NaGaGeSeS3 (P1)

This crystal was built from NaGaGeS4 (I-4; itself a constructed crystal) by replacing 25% of the S by Se in an ordered pattern.

Our DFT code relaxed the cell in r2SCAN, with our DFT code's soft PAW datasets, plane waves to 500 eV, Gaussian smearing of 0.02 eV. A copy was also relaxed with the hybrid HSE06 (VASP) and PBEsol (our DFT code).

Computing times, on virtual CPUs of a shared AMD EPYC server
Method | k-points | One run
r2SCAN (our DFT code) | 6×6×6 | 2.7 min on 1 CPU
PBEsol (our DFT code) | 6×6×6 | 1.8 min on 1 CPU
B3LYP (our DFT code) | 3×3×3 | 94 s on 1 CPU
HSE06 (VASP) | 3×3×3 | not given
One run is the wall time to compute the 7-atom cell from scratch, at fixed geometry with those k-points, plus any analysis of its bands, orbitals and charges, which differs between methods. Semilocal runs correct the energies, forces and stresses of B3LYP (our DFT code) and HSE06 (VASP) for a coarse k-mesh, and a single run's time leaves them out.

The formation energy's elemental references include the S8 molecule. The HSE06 k-mesh is coarse, which can put its gap about 0.05 eV off.

The crystal is triclinic (P1). Its primitive cell in extended XYZ format, in Å:
7
Lattice="-3.2205 3.0258 4.5092 3.0891 -3.0344 4.4231 3.3109 3.1254 -4.5151" pbc="T T T"
Na 3.354 3.053 -4.229
Se 1.491 -1.252 3.142
S 2.001 1.64 1.122
S 1.676 4.338 -1.273
S 1.148 1.526 5.617
Ga -0.091 0.021 4.437
Ge 3.193 0.072 2.158

Na has 3 S at 2.73 to 2.80 and 1 Se at 2.93 Å; Ga has 3 S at 2.28 to 2.29 and 1 Se at 2.41 Å; Ge has 3 S at 2.22 to 2.23 and 1 Se at 2.37 Å.

Property | r2SCAN | HSE06 | PBEsol
Band gap (eV) | 3.03 | 3.73 | 2.48
Formation energy (eV/atom) | −0.815 | −0.759 | −0.674
Volume per atom (Å³) | 25.11 | 25.37 | 24.68
Mean static permittivity | 7.8 | n/a | 8.5
Bulk modulus (GPa) | n/a | n/a | 24
Harmonic-mean electron mass (m_e) | 0.462 | n/a | 0.389

In r2SCAN the gap is direct; the valence edge is mainly S p and Se p.

At 0 K, r2SCAN finds no imaginary vibration at the zone centre.